Relaxed structures from a DFT study of the etch step (*Si)2GeCl2 + Cl(g) → (*Si)GeCl3 + *Si• (Cl• breaking the Ge-Si back bond, from the Ge side; once the site has reacted with 1 Cl2; Ge in place of the reacting Si atom) on Si(100)-(2×1), with one Cl on each dimer atom

They can include metastable forms and reference structures, such as a clean host or a free molecule. Learned potentials proposed many of the starting structures, and made any amorphous part.

A slab (Cl11GeH16Si55, net moment 1 μB), relaxed in r2SCAN+rVV10 with the first 32 atoms held:
83
Lattice="10.8715 0 0 0 10.8715 0 0 0 27.5" pbc="T T F"
H 0.805 0.805 6.004
H 6.24 0.804 6
H 1.913 1.913 6.004
H 7.35 1.914 6
H 3.523 3.523 6.004
H 8.958 3.522 6
H 4.63 4.63 6.004
H 10.068 4.632 6
H 0.804 6.24 6
H 6.241 6.241 6.004
H 1.914 7.35 6
H 7.348 7.348 6.004
H 3.522 8.958 6
H 8.959 8.959 6.004
H 4.632 10.068 6
H 10.066 10.066 6.004
Si 0 0 6.927
Si 5.436 0 6.927
Si 2.718 2.718 6.927
Si 8.154 2.718 6.927
Si 0 5.436 6.927
Si 5.436 5.436 6.927
Si 2.718 8.154 6.927
Si 8.154 8.154 6.927
Si 4.077 1.359 8.286
Si 9.513 1.359 8.286
Si 1.359 4.077 8.286
Si 6.795 4.077 8.286
Si 4.077 6.795 8.286
Si 9.513 6.795 8.286
Si 1.359 9.513 8.286
Si 6.795 9.513 8.286
Si 2.724 0.006 9.625
Si 8.129 0.024 9.636
Si 5.458 2.706 9.646
Si 2.696 5.445 9.641
Si 0.023 8.127 9.639
Si 5.429 8.153 9.631
Si 10.852 2.74 9.662
Si 8.175 5.412 9.662
Si 4.074 4.076 10.94
Si 9.508 9.51 10.905
Si 1.367 1.367 10.961
Si 6.785 6.78 10.961
Si 4.081 9.529 10.985
Si 6.81 1.381 11.07
Si 9.511 4.073 11.111
Si 1.351 6.768 11.066
Si 10.82 0.023 12.24
Si 8.197 8.126 12.243
Si 2.793 2.678 12.301
Si 5.364 5.463 12.3
Si 2.683 8.231 12.353
Si 5.475 10.817 12.385
Si 8.106 2.755 12.525
Si 0.044 5.395 12.52
Si 4.042 1.24 13.71
Si 4.15 6.982 13.655
Si 1.226 9.537 13.653
Si 6.926 9.481 13.672
Si 9.575 1.335 13.76
Si 1.501 3.941 13.785
Si 6.606 4.157 13.798
Si 9.447 6.804 13.752
Si 2.198 0.354 14.913
Si 5.979 7.769 14.929
Si 10.341 8.633 14.927
Si 8.695 10.367 14.931
Si 0.551 2.143 14.991
Ge 2.93 5.486 15.033
Si 7.602 5.964 14.964
Si 5.227 2.704 15.133
Cl 6.678 2.1 16.417
Cl 4.756 5.297 16.373
Cl 3.543 2.621 16.479
Cl 1.557 6.005 16.576
Cl 5.521 8.481 16.798
Cl 2.607 10.425 16.762
Cl 0.039 2.574 16.929
Cl 8.163 5.535 16.895
Cl 10.656 8.41 16.94
Cl 8.362 10.564 16.949
Cl 3.461 3.297 19.082

A slab (Cl11GeH16Si55, net moment 1 μB), relaxed in r2SCAN+rVV10 with the first 32 atoms held:
83
Lattice="10.8715 0 0 0 10.8715 0 0 0 27.5" pbc="T T F"
H 0.805 0.805 6.004
H 6.24 0.804 6
H 1.913 1.913 6.004
H 7.35 1.914 6
H 3.523 3.523 6.004
H 8.958 3.522 6
H 4.63 4.63 6.004
H 10.068 4.632 6
H 0.804 6.24 6
H 6.241 6.241 6.004
H 1.914 7.35 6
H 7.348 7.348 6.004
H 3.522 8.958 6
H 8.959 8.959 6.004
H 4.632 10.068 6
H 10.066 10.066 6.004
Si 0 0 6.927
Si 5.436 0 6.927
Si 2.718 2.718 6.927
Si 8.154 2.718 6.927
Si 0 5.436 6.927
Si 5.436 5.436 6.927
Si 2.718 8.154 6.927
Si 8.154 8.154 6.927
Si 4.077 1.359 8.286
Si 9.513 1.359 8.286
Si 1.359 4.077 8.286
Si 6.795 4.077 8.286
Si 4.077 6.795 8.286
Si 9.513 6.795 8.286
Si 1.359 9.513 8.286
Si 6.795 9.513 8.286
Si 2.726 0.005 9.622
Si 8.13 0.025 9.637
Si 5.459 2.708 9.648
Si 2.696 5.448 9.64
Si 0.022 8.127 9.64
Si 5.435 8.144 9.627
Si 10.846 2.744 9.66
Si 8.174 5.412 9.668
Si 1.364 1.371 10.947
Si 4.076 4.085 10.94
Si 9.508 9.511 10.909
Si 6.785 6.778 10.973
Si 4.09 9.52 10.971
Si 6.814 1.383 11.072
Si 9.506 4.071 11.121
Si 1.348 6.767 11.067
Si 10.821 0.033 12.233
Si 2.789 2.681 12.28
Si 5.355 5.471 12.32
Si 8.204 8.121 12.257
Si 2.684 8.239 12.342
Si 5.482 10.8 12.369
Si 8.095 2.758 12.545
Si 0.049 5.39 12.526
Si 1.235 9.551 13.636
Si 4.041 1.225 13.656
Si 4.13 6.996 13.67
Si 6.94 9.489 13.682
Si 9.582 1.337 13.765
Si 1.522 3.946 13.783
Si 6.581 4.159 13.829
Si 9.455 6.797 13.769
Si 2.218 0.367 14.895
Si 5.982 7.759 14.931
Si 10.375 8.631 14.921
Si 8.725 10.359 14.945
Si 0.57 2.145 14.983
Si 7.605 5.957 14.984
Si 5.204 2.64 15.095
Ge 2.925 5.493 15.072
Cl 6.688 1.939 16.299
Cl 3.611 2.729 16.473
Cl 4.715 5.461 16.454
Cl 1.441 5.859 16.565
Cl 2.691 10.475 16.737
Cl 5.621 8.622 16.779
Cl 0.05 2.538 16.931
Cl 8.16 5.541 16.919
Cl 10.799 8.445 16.914
Cl 8.456 10.539 16.977
Cl 3.828 7.941 18.778

A slab (Cl11GeH16Si55, net moment 1 μB), relaxed in r2SCAN+rVV10 with the first 32 atoms held:
83
Lattice="10.8715 0 0 0 10.8715 0 0 0 27.5" pbc="T T F"
H 0.805 0.805 6.004
H 6.24 0.804 6
H 1.913 1.913 6.004
H 7.35 1.914 6
H 3.523 3.523 6.004
H 8.958 3.522 6
H 4.63 4.63 6.004
H 10.068 4.632 6
H 0.804 6.24 6
H 6.241 6.241 6.004
H 1.914 7.35 6
H 7.348 7.348 6.004
H 3.522 8.958 6
H 8.959 8.959 6.004
H 4.632 10.068 6
H 10.066 10.066 6.004
Si 0 0 6.927
Si 5.436 0 6.927
Si 2.718 2.718 6.927
Si 8.154 2.718 6.927
Si 0 5.436 6.927
Si 5.436 5.436 6.927
Si 2.718 8.154 6.927
Si 8.154 8.154 6.927
Si 4.077 1.359 8.286
Si 9.513 1.359 8.286
Si 1.359 4.077 8.286
Si 6.795 4.077 8.286
Si 4.077 6.795 8.286
Si 9.513 6.795 8.286
Si 1.359 9.513 8.286
Si 6.795 9.513 8.286
Si 8.135 0.017 9.647
Si 5.46 2.69 9.648
Si 10.865 2.726 9.635
Si 8.154 5.419 9.625
Si 2.697 5.457 9.639
Si 0.023 8.131 9.644
Si 5.418 8.169 9.64
Si 2.732 0.007 9.661
Si 4.085 4.086 10.92
Si 6.791 6.791 10.936
Si 9.521 9.515 10.931
Si 1.377 1.41 10.989
Si 9.467 4.031 11.004
Si 6.789 1.342 11.087
Si 1.354 6.78 11.072
Si 4.089 9.518 11.055
Si 0.012 0.002 12.262
Si 2.752 2.809 12.334
Si 5.433 5.418 12.265
Si 8.149 8.159 12.255
Si 10.784 5.393 12.364
Si 2.741 8.159 12.436
Si 8.174 2.681 12.471
Si 5.439 10.85 12.492
Si 4.01 1.413 13.742
Si 1.231 4.006 13.706
Si 6.771 4.133 13.702
Si 4.214 6.812 13.657
Si 9.446 6.817 13.681
Si 1.337 9.567 13.699
Si 9.558 1.228 13.773
Si 6.891 9.448 13.778
Si 7.667 5.924 14.941
Si 5.965 7.634 14.935
Si 10.469 8.547 14.879
Si 2.215 0.487 14.961
Si 0.467 2.164 14.965
Si 5.377 2.812 15.036
Si 8.765 10.233 14.995
Cl 1.82 5.439 15.107
Cl 6.579 1.608 16.178
Cl 4.342 3.953 16.387
Cl 0.18 8.001 16.771
Cl 2.744 0.01 16.889
Cl 0.019 2.722 16.888
Cl 8.147 5.415 16.878
Cl 5.47 8.209 16.877
Cl 8.613 10.398 17.048
Cl 2.725 6.209 18.555
Ge 4.843 6.343 19.163
Cl 4.768 8.196 20.336

A slab (Cl11GeH16Si55, net moment 1 μB), relaxed in r2SCAN+rVV10 with the first 32 atoms held:
83
Lattice="10.8715 0 0 0 10.8715 0 0 0 27.5" pbc="T T F"
H 0.805 0.805 6.004
H 6.24 0.804 6
H 1.913 1.913 6.004
H 7.35 1.914 6
H 3.523 3.523 6.004
H 8.958 3.522 6
H 4.63 4.63 6.004
H 10.068 4.632 6
H 0.804 6.24 6
H 6.241 6.241 6.004
H 7.348 7.348 6.004
H 1.914 7.35 6
H 3.522 8.958 6
H 8.959 8.959 6.004
H 4.632 10.068 6
H 10.066 10.066 6.004
Si 0 0 6.927
Si 5.436 0 6.927
Si 2.718 2.718 6.927
Si 8.154 2.718 6.927
Si 0 5.436 6.927
Si 5.436 5.436 6.927
Si 2.718 8.154 6.927
Si 8.154 8.154 6.927
Si 4.077 1.359 8.286
Si 9.513 1.359 8.286
Si 1.359 4.077 8.286
Si 6.795 4.077 8.286
Si 4.077 6.795 8.286
Si 9.513 6.795 8.286
Si 1.359 9.513 8.286
Si 6.795 9.513 8.286
Si 8.138 0.009 9.64
Si 0.004 2.737 9.643
Si 5.442 2.7 9.64
Si 8.183 5.414 9.639
Si 2.681 5.459 9.647
Si 0.023 8.113 9.639
Si 5.422 8.169 9.642
Si 2.722 0.017 9.652
Si 4.056 4.079 10.928
Si 6.804 6.784 10.929
Si 9.516 9.483 10.915
Si 1.366 1.403 10.997
Si 6.793 1.363 11.048
Si 4.064 9.526 11.031
Si 9.558 4.087 11.052
Si 1.33 6.767 11.098
Si 5.424 5.416 12.232
Si 10.869 10.838 12.239
Si 8.172 8.125 12.265
Si 5.425 0.001 12.426
Si 8.215 2.704 12.389
Si 2.732 2.795 12.368
Si 2.704 8.167 12.406
Si 10.835 5.43 12.56
Si 6.837 4.14 13.61
Si 4.133 6.783 13.603
Si 9.505 1.207 13.686
Si 4.016 1.395 13.728
Si 6.827 9.439 13.667
Si 1.298 9.54 13.709
Si 9.414 6.85 13.843
Si 1.287 3.936 13.887
Si 2.234 0.438 14.936
Si 5.41 2.864 14.908
Si 5.86 7.69 14.863
Si 8.596 10.299 14.927
Si 0.403 2.001 14.953
Si 7.518 5.966 14.951
Si 10.364 8.695 14.962
Cl 4.481 4.462 15.841
Ge 1.674 4.998 16.052
Cl 2.527 6.993 16.153
Cl 6.322 1.887 16.434
Cl 10.457 5.35 16.461
Cl 5.431 8.292 16.782
Cl 2.794 -0.001 16.864
Cl 10.623 2.06 16.903
Cl 8.189 10.448 16.937
Cl 7.523 5.487 16.96
Cl 10.775 8.582 16.971
Cl 2.213 4.078 17.923

A slab (Cl11GeH16Si55, net moment 1 μB), relaxed in r2SCAN+rVV10 with the first 32 atoms held:
83
Lattice="10.8715 0 0 0 10.8715 0 0 0 27.5" pbc="T T F"
H 0.805 0.805 6.004
H 6.24 0.804 6
H 1.913 1.913 6.004
H 7.35 1.914 6
H 3.523 3.523 6.004
H 8.958 3.522 6
H 4.63 4.63 6.004
H 10.068 4.632 6
H 0.804 6.24 6
H 6.241 6.241 6.004
H 1.914 7.35 6
H 7.348 7.348 6.004
H 3.522 8.958 6
H 8.959 8.959 6.004
H 4.632 10.068 6
H 10.066 10.066 6.004
Si 0 0 6.927
Si 5.436 0 6.927
Si 2.718 2.718 6.927
Si 8.154 2.718 6.927
Si 0 5.436 6.927
Si 5.436 5.436 6.927
Si 2.718 8.154 6.927
Si 8.154 8.154 6.927
Si 4.077 1.359 8.286
Si 9.513 1.359 8.286
Si 1.359 4.077 8.286
Si 6.795 4.077 8.286
Si 4.077 6.795 8.286
Si 9.513 6.795 8.286
Si 1.359 9.513 8.286
Si 6.795 9.513 8.286
Si 8.135 0.017 9.647
Si 5.46 2.69 9.649
Si 10.865 2.726 9.635
Si 8.154 5.42 9.625
Si 2.697 5.457 9.639
Si 0.022 8.131 9.645
Si 5.418 8.169 9.64
Si 2.732 0.008 9.661
Si 4.085 4.086 10.92
Si 6.791 6.791 10.936
Si 9.521 9.515 10.932
Si 1.377 1.41 10.989
Si 9.467 4.031 11.003
Si 6.789 1.342 11.088
Si 1.354 6.78 11.073
Si 4.088 9.518 11.055
Si 0.012 0.002 12.262
Si 2.752 2.809 12.334
Si 5.433 5.418 12.265
Si 8.149 8.159 12.256
Si 10.783 5.393 12.364
Si 2.741 8.159 12.436
Si 8.174 2.681 12.471
Si 5.439 10.849 12.492
Si 4.01 1.412 13.741
Si 1.23 4.006 13.707
Si 6.771 4.133 13.702
Si 4.214 6.811 13.658
Si 9.446 6.817 13.682
Si 1.337 9.567 13.699
Si 9.558 1.228 13.774
Si 6.891 9.448 13.779
Si 7.667 5.923 14.941
Si 5.965 7.633 14.936
Si 10.469 8.547 14.88
Si 2.216 0.487 14.961
Si 0.468 2.164 14.966
Si 5.377 2.812 15.035
Si 8.765 10.233 14.995
Cl 1.817 5.441 15.107
Cl 6.579 1.61 16.18
Cl 4.339 3.953 16.384
Cl 0.181 8.002 16.772
Cl 2.745 0.009 16.889
Cl 0.021 2.721 16.89
Cl 8.149 5.412 16.877
Cl 5.467 8.204 16.878
Cl 8.613 10.4 17.048
Cl 2.738 6.212 18.56
Ge 4.864 6.318 19.15
Cl 4.814 8.154 20.35
